Relaxed point defects in Ta6V7 (R-3m)

Each is one defect in a periodic cell, named by the atoms that it adds and removes. Nearby atoms may have rearranged, and its site needn't be the most stable one. Unless it was free, the lattice is the bulk crystal's, which may come from another functional.

One interstitial H atom (HTa18V21), relaxed in r2SCAN with the lattice free:
40
Lattice="-7.5364 -4.3474 0.0028 0.0032 -8.7003 -0.0032 7.5352 -7.2495 9.2977" pbc="T T T"
Ta -2.502 -10.156 0.48
Ta -5.023 -5.798 0.5
Ta 0.002 -5.801 0.489
V -5.042 -10.186 2.021
V -3.746 -7.94 2.024
V -3.773 -12.327 2.061
V 0.011 -10.163 2.058
V -1.255 -7.965 2.06
V 1.262 -7.976 2.061
V -2.509 -5.803 2.063
V -1.24 -3.628 2.06
V 1.237 -3.616 2.057
H -4.087 -9.242 3.176
Ta -2.445 -10.187 3.366
Ta 2.522 -10.157 3.367
Ta 0.009 -5.804 3.37
Ta 0.01 -11.606 4.633
Ta 2.51 -7.262 4.632
Ta -2.504 -7.243 4.634
Ta -2.506 -13.048 4.662
Ta 2.486 -13.034 4.718
Ta 0.004 -8.703 4.662
Ta 0.006 -14.498 5.921
Ta 2.51 -10.153 5.92
Ta -2.523 -10.143 5.927
V -1.246 -16.681 7.223
V 1.255 -16.68 7.22
V 2.511 -14.49 7.236
V -1.265 -12.324 7.23
V 1.26 -12.327 7.239
V 3.759 -12.33 7.232
V -0.007 -10.14 7.23
V 5.031 -10.146 7.216
V 3.776 -7.983 7.224
Ta 0 -14.501 8.792
Ta 5.026 -14.498 8.788
Ta 2.51 -10.152 8.792
V 2.518 -15.954 9.292
V -0.003 -11.598 9.295
V 5.025 -11.6 9.288

One interstitial B atom (BTa30V35), relaxed in r2SCAN with the lattice free:
66
Lattice="0.0404 2.8577 -9.2884 0.0322 -11.5395 9.2546 -12.5353 1.479 -18.5069" pbc="T T T"
V -12.462 2.827 -25.797
Ta -12.182 1.251 -23.404
Ta -12.475 -1.489 -21.929
Ta -9.963 2.858 -21.923
V -11.227 0.696 -20.642
V -7.483 1.444 -18.543
Ta -9.998 -0.003 -18.073
V -11.198 -2.205 -16.572
V -11.223 -6.537 -16.501
V -9.952 -4.388 -16.512
V -8.689 -2.183 -16.51
V -7.464 0.001 -16.489
V -6.211 2.188 -16.466
Ta -12.474 -4.39 -15.189
Ta -9.946 -0.004 -15.205
Ta -9.975 -5.838 -13.946
Ta -9.877 -2.969 -13.907
Ta -7.462 -1.432 -13.944
Ta -7.495 1.461 -13.889
Ta -7.497 -4.342 -12.631
Ta -4.972 0.069 -12.633
V -11.287 -6.54 -11.36
V -8.739 -6.516 -11.345
V -10.02 -4.331 -11.339
V -8.768 -2.159 -11.327
V -6.25 -2.129 -11.321
V -7.508 0.033 -11.32
Ta -9.997 -8.666 -9.792
Ta -7.509 -4.317 -9.756
Ta -4.992 0.046 -9.739
V -10.017 -5.771 -9.294
V -2.449 -1.437 -9.264
V -4.961 -5.769 -9.25
Ta -7.472 -7.212 -8.783
Ta -2.471 1.445 -8.774
Ta -4.988 -2.852 -8.726
V -1.146 -0.759 -7.276
V -8.732 -9.364 -7.235
V -4.925 -7.213 -7.204
V -3.689 -5.051 -7.184
V -6.241 -5.029 -7.209
V -2.456 -2.892 -7.188
V -3.725 -0.684 -7.174
Ta -7.471 -7.214 -5.913
Ta -4.988 -2.85 -5.882
Ta -4.969 -8.622 -4.632
Ta -5.04 -5.707 -4.637
Ta -2.47 -4.298 -4.635
Ta -2.442 -1.345 -4.616
B -1.22 0.691 -3.917
Ta -2.828 -6.98 -3.258
V -6.263 -9.356 -2.051
V -1.235 -5.061 -2.065
V -2.47 -2.809 -2.072
V -1.262 -0.686 -2.133
V -3.71 -9.326 -2.037
V -5.12 -7.149 -1.981
V -3.829 -4.906 -1.98
Ta 0.025 -2.912 -0.559
Ta -2.511 -7.181 -0.437
V -0.014 -0.014 -0.047
Ta 0.038 -5.824 0.453
V -1.228 -7.969 2.052
Ta -2.401 -10.125 3.394
Ta -0.017 -8.779 4.626
V -0.017 -10.123 7.121

One interstitial C atom (CTa30V35), relaxed in r2SCAN with the lattice free:
66
Lattice="0.0443 2.8555 -9.2806 0.026 -11.5338 9.2459 -12.5242 1.4731 -18.4877" pbc="T T T"
V -12.445 2.825 -25.773
Ta -12.214 1.274 -23.345
Ta -12.46 -1.485 -21.908
Ta -9.958 2.847 -21.9
V -11.207 0.686 -20.616
V -7.474 1.437 -18.522
Ta -9.988 -0.006 -18.053
V -11.215 -6.535 -16.483
V -9.949 -4.385 -16.492
V -11.197 -2.203 -16.549
V -8.683 -2.185 -16.489
V -7.455 -0.007 -16.469
V -6.204 2.181 -16.445
Ta -12.467 -4.384 -15.175
Ta -9.946 -0.013 -15.188
Ta -9.973 -5.838 -13.93
Ta -9.876 -2.966 -13.884
Ta -7.454 -1.439 -13.925
Ta -7.49 1.454 -13.872
Ta -7.49 -4.344 -12.619
Ta -4.964 0.062 -12.62
V -11.29 -6.541 -11.348
V -8.738 -6.519 -11.332
V -10.011 -4.337 -11.329
V -8.756 -2.161 -11.315
V -6.238 -2.136 -11.305
V -7.503 0.029 -11.305
Ta -9.998 -8.666 -9.783
Ta -7.503 -4.319 -9.744
Ta -4.989 0.04 -9.727
V -10.012 -5.772 -9.283
V -2.449 -1.436 -9.258
V -4.959 -5.769 -9.237
Ta -7.47 -7.213 -8.768
Ta -2.46 1.443 -8.772
Ta -4.982 -2.856 -8.717
V -1.143 -0.76 -7.273
V -8.731 -9.365 -7.222
V -4.913 -7.214 -7.195
V -3.68 -5.06 -7.174
V -6.233 -5.033 -7.197
V -2.454 -2.896 -7.178
V -3.72 -0.684 -7.17
Ta -7.469 -7.215 -5.902
Ta -4.978 -2.853 -5.873
Ta -4.963 -8.622 -4.616
Ta -5.028 -5.714 -4.623
Ta -2.469 -4.299 -4.622
Ta -2.439 -1.337 -4.616
C -1.226 0.703 -3.936
Ta -2.777 -7.014 -3.259
V -1.259 -0.668 -2.171
V -1.245 -5.044 -2.061
V -2.474 -2.797 -2.071
V -6.266 -9.359 -2.045
V -3.726 -9.325 -2.03
V -5.111 -7.157 -1.982
V -3.819 -4.911 -1.982
Ta 0.024 -2.903 -0.562
Ta -2.508 -7.182 -0.445
V -0.015 -0.009 -0.062
Ta 0.035 -5.822 0.446
V -1.229 -7.965 2.046
Ta -2.383 -10.132 3.383
Ta -0.028 -8.773 4.62
V -0.033 -10.127 7.074

One interstitial Cl atom (ClTa30V35), relaxed in r2SCAN with the lattice free:
66
Lattice="0.0484 2.8706 -9.3005 0.0018 -11.5975 9.2648 -12.5604 1.4501 -18.5316" pbc="T T T"
V -12.488 2.834 -25.87
Ta -12.144 1.188 -23.693
Ta -12.5 -1.554 -21.96
Ta -9.948 2.863 -21.947
V -11.222 0.66 -20.657
V -7.492 1.427 -18.558
Ta -10.01 -0.013 -18.109
V -11.223 -2.238 -16.679
V -11.25 -6.588 -16.527
V -9.974 -4.428 -16.53
V -8.702 -2.214 -16.515
V -7.477 -0.028 -16.503
V -6.224 2.166 -16.469
Ta -12.51 -4.457 -15.237
Ta -9.955 -0.013 -15.241
Ta -12.516 -7.308 -13.951
Ta -10.006 -5.885 -13.971
Ta -7.484 -1.459 -13.954
Ta -9.897 -3.01 -13.867
Ta -7.504 1.441 -13.899
Ta -7.53 -4.382 -12.646
Ta -5.011 0.045 -12.65
V -11.321 -6.584 -11.374
V -12.546 -8.662 -11.273
V -8.769 -6.571 -11.347
V -10.056 -4.379 -11.341
V -8.797 -2.183 -11.326
V -6.287 -2.153 -11.332
V -7.534 0.021 -11.327
Ta -10.025 -8.725 -9.796
Ta -7.539 -4.356 -9.761
Ta -5.024 0.027 -9.749
V -10.037 -5.817 -9.303
V -5.002 -5.822 -9.259
V -2.476 -1.453 -9.277
Ta -7.508 -7.27 -8.779
Ta -2.497 1.442 -8.787
Ta -5.015 -2.888 -8.73
V -1.176 -0.764 -7.326
V -8.766 -9.427 -7.241
V -4.963 -7.273 -7.214
V -6.275 -5.079 -7.209
V -3.718 -5.102 -7.205
V -2.472 -2.927 -7.194
V -3.748 -0.704 -7.194
Ta -7.5 -7.277 -5.905
Ta -4.995 -2.893 -5.887
Ta -2.48 -4.346 -4.657
Ta -2.462 -1.468 -4.687
Ta -4.995 -8.695 -4.634
Ta -5.074 -5.754 -4.642
Cl -1.107 0.628 -3.811
Ta -2.919 -6.997 -3.26
V -6.311 -9.423 -2.055
V -1.268 -5.065 -2.067
V -2.506 -2.846 -2.091
V -3.789 -9.396 -2.037
V -5.169 -7.203 -1.975
V -3.864 -4.935 -1.975
V -1.303 -0.771 -2.015
Ta 0.007 -2.925 -0.573
Ta -2.557 -7.222 -0.437
V -0.014 -0.015 -0.043
Ta 0.016 -5.846 0.442
V -1.256 -8.013 2.043
Ta -2.502 -10.15 3.353

One interstitial O atom (OTa30V35), relaxed in r2SCAN with the lattice free:
66
Lattice="0.0802 2.9269 -9.3463 -0.0913 -11.6172 9.3745 -12.7355 -1.525 18.7815" pbc="T T T"
Ta -0.016 -0.02 -4.723
Ta -0.023 -2.895 -3.421
Ta -2.549 1.481 -3.345
V -1.273 -0.711 -2.052
V -2.511 -4.339 0.037
V -5.032 0.004 0.078
Ta -2.493 -1.408 0.517
V -1.071 -3.534 1.801
V -1.286 -7.923 2.094
V -2.496 -5.822 2.143
V -3.765 -3.644 2.141
V -5.014 -1.472 2.163
V -6.304 0.727 2.153
O -2.03 -3.57 3.353
Ta -2.511 -1.428 3.392
Ta -0.06 -8.739 4.684
Ta -2.584 -7.278 4.723
Ta -5.127 -2.934 4.781
Ta -5.084 -0.031 4.757
Ta -2.697 -4.446 5.005
Ta -7.624 -1.477 6.02
Ta -5.145 -5.846 6.065
V -0.076 -10.154 7.245
V -1.317 -8.015 7.281
V -5.118 -1.46 7.339
V -8.874 0.692 7.315
V -3.863 -8.005 7.356
V -2.597 -5.831 7.362
V -6.384 -3.649 7.354
V -3.854 -3.644 7.393
Ta -2.598 -10.147 8.914
Ta -7.618 -1.474 8.909
Ta -5.111 -5.827 8.95
V -7.625 -7.269 9.433
V -10.11 -2.92 9.398
Ta -5.116 -8.716 9.947
Ta -7.616 -4.378 9.932
Ta -10.116 -0.023 9.895
V -3.866 -10.867 11.509
V -7.638 -8.729 11.517
V -8.884 -6.548 11.506
V -6.353 -6.548 11.523
V -10.117 -4.407 11.491
V -11.35 -2.212 11.482
V -8.871 -2.205 11.493
V -12.619 0.018 11.468
Ta -5.164 -8.73 12.831
Ta -7.637 -4.381 12.815
Ta -7.69 -10.195 14.101
Ta -7.682 -7.299 14.13
Ta -10.193 -5.857 14.08
Ta -10.207 -2.942 14.1
Ta -10.212 -8.76 15.374
V -11.464 -2.235 16.639
V -6.445 -10.932 16.709
V -7.706 -8.74 16.704
V -11.465 -6.583 16.659
V -8.944 -6.58 16.689
V -10.214 -4.386 16.661
Ta -12.68 -4.39 18.208
Ta -10.207 -8.752 18.253
V -12.717 -10.184 18.769
Ta -12.693 -7.316 19.25
V -11.459 -9.489 20.855
Ta -12.629 -7.385 22.136
Ta -10.22 -11.653 22.169
